Relaxed structures from a DFT study of the aqueous cleavage of the Si-N bond of SiCl(OH)2-NHSiH3 (a cluster model of nitride with leftover Cl) by acid hydrolysis with H3O⁺; 3 further explicit waters

They can include metastable forms and fragments. Learned potentials proposed many of the starting structures.

The reactants' complex (1 Cl, 15 H, 1 N, 6 O and 2 Si atoms, charge +1, singlet), relaxed in B3LYP-D4 in a continuum of water:
25
pbc="F F F"
O 1.076 0.839 1.881
Si -0.324 0.034 1.837
O -0.219 -1.5 1.264
Cl -0.936 -0.039 3.823
N -1.525 0.76 0.857
Si -2.941 -0.047 0.189
O 0.241 -2.163 -1.397
O 3.065 0.381 0.095
O -0.281 1.75 -1.606
O 1.501 -0.028 -1.979
H 1.787 0.687 1.207
H 0.212 -2.191 1.793
H -1.715 1.734 1.113
H -3.838 1.016 -0.316
H -3.647 -0.861 1.209
H -2.519 -0.934 -0.919
H 0.805 0.728 -1.869
H -0.603 -2.213 -1.872
H -0.001 -1.997 -0.457
H 3.616 -0.373 0.363
H 3.68 1.127 -0.008
H -0.676 1.467 -0.748
H 0.08 2.636 -1.444
H 0.997 -0.912 -1.786
H 2.164 0.099 -1.23

The products' complex (1 Cl, 15 H, 1 N, 6 O and 2 Si atoms, charge +1, singlet), relaxed in B3LYP-D4 in a continuum of water:
25
pbc="F F F"
O -0.376 0.739 1.364
Si -1.487 -0.419 1.564
O -2.414 -0.276 0.218
Cl -2.649 0.005 3.225
N -0.607 0.914 -1.686
Si -0.317 2.62 -1.068
O 2.249 0.215 1.428
O 1.598 -0.715 -1.088
O 0.369 -3.008 -0.218
O -0.904 -1.905 1.807
H 0.591 0.547 1.485
H -3.187 -0.846 0.085
H -0.84 0.89 -2.687
H -1.482 2.987 -0.249
H -0.228 3.443 -2.291
H 0.958 2.607 -0.335
H 2.833 0.982 1.541
H -1.385 0.446 -1.179
H 2.568 -0.448 2.062
H 2.343 -0.77 -1.705
H 0.239 0.301 -1.549
H 0.833 -2.238 -0.631
H -0.24 -3.336 -0.898
H 1.968 -0.373 -0.24
H -0.433 -2.361 1.043

An intermediate (1 Cl, 15 H, 1 N, 6 O and 2 Si atoms, charge +1, singlet), relaxed in B3LYP-D4 in a continuum of water:
25
pbc="F F F"
O -0.585 1.601 -0.539
Si 1.02 1.196 -0.705
O 2.183 1.999 0.149
Cl 1.243 2.656 -2.505
N 0.841 -0.008 0.792
Si 0.722 0.722 2.455
O 0.01 -2.46 -1.629
O -2.644 0.015 0.299
O 1.414 -0.102 -1.667
O -1.874 -2.353 0.017
H -0.915 2.27 -1.158
H 2.567 2.781 -0.274
H 0.034 -0.623 0.626
H -0.016 -0.255 3.283
H -0.018 1.991 2.348
H 2.099 0.904 2.945
H -0.321 -2.624 -2.527
H 0.521 -1.615 -1.68
H -1.079 -2.38 -0.677
H -1.928 0.632 0.007
H -2.82 0.236 1.227
H 1.65 -0.644 0.773
H 1.625 0.111 -2.59
H -2.187 -1.354 0.163
H -1.543 -2.695 0.867

An intermediate (1 Cl, 15 H, 1 N, 6 O and 2 Si atoms, charge +1, singlet), relaxed in B3LYP-D4 in a continuum of water:
25
pbc="F F F"
O -0.773 -1.788 -1.294
Si -0.974 -0.59 -0.18
O 0.117 -0.228 0.987
Cl -2.804 0.471 -0.18
N -1.707 -1.929 1.018
Si -0.501 -3.043 1.813
O 2.239 0.394 -1.756
O -0.218 3.186 -0.599
O 1.906 1.797 0.583
O -0.297 0.661 -1.388
H -0.46 -1.538 -2.176
H 0.784 0.491 0.857
H -2.412 -2.476 0.507
H -0.094 -2.4 3.074
H -1.217 -4.311 2.068
H 0.624 -3.247 0.887
H 2.444 0.931 -0.958
H -2.237 -1.452 1.759
H 2.61 0.884 -2.507
H -0.951 3.524 -0.059
H -0.091 3.843 -1.303
H 1.286 2.499 0.29
H 2.41 2.166 1.325
H -0.369 1.629 -1.128
H 0.686 0.526 -1.638

An intermediate (1 Cl, 15 H, 1 N, 6 O and 2 Si atoms, charge +1, singlet), relaxed in B3LYP-D4 in a continuum of water:
25
pbc="F F F"
O 1.069 1.234 -0.325
Si 1.172 -0.04 0.762
O 0.156 0.08 2.08
Cl 2.927 0.87 1.853
N 2.009 -1.473 0.364
Si 1.509 -2.849 -0.575
O -1.263 2.353 -0.641
O -1.659 0.282 -2.23
O -2.163 1.566 1.581
O -0.375 -0.76 -0.145
H 1.813 1.855 -0.301
H 0.581 0.35 2.908
H 2.966 -1.521 0.709
H 2.684 -3.757 -0.62
H 0.373 -3.584 0.033
H 1.138 -2.493 -1.966
H -1.712 2.096 0.27
H -0.3 2.051 -0.529
H -1.609 1.708 -1.325
H -2.521 -0.138 -2.39
H -1.214 0.311 -3.094
H -2.301 2.263 2.242
H -1.389 1.042 1.896
H -0.786 -0.377 -0.976
H -1.103 -1.069 0.421
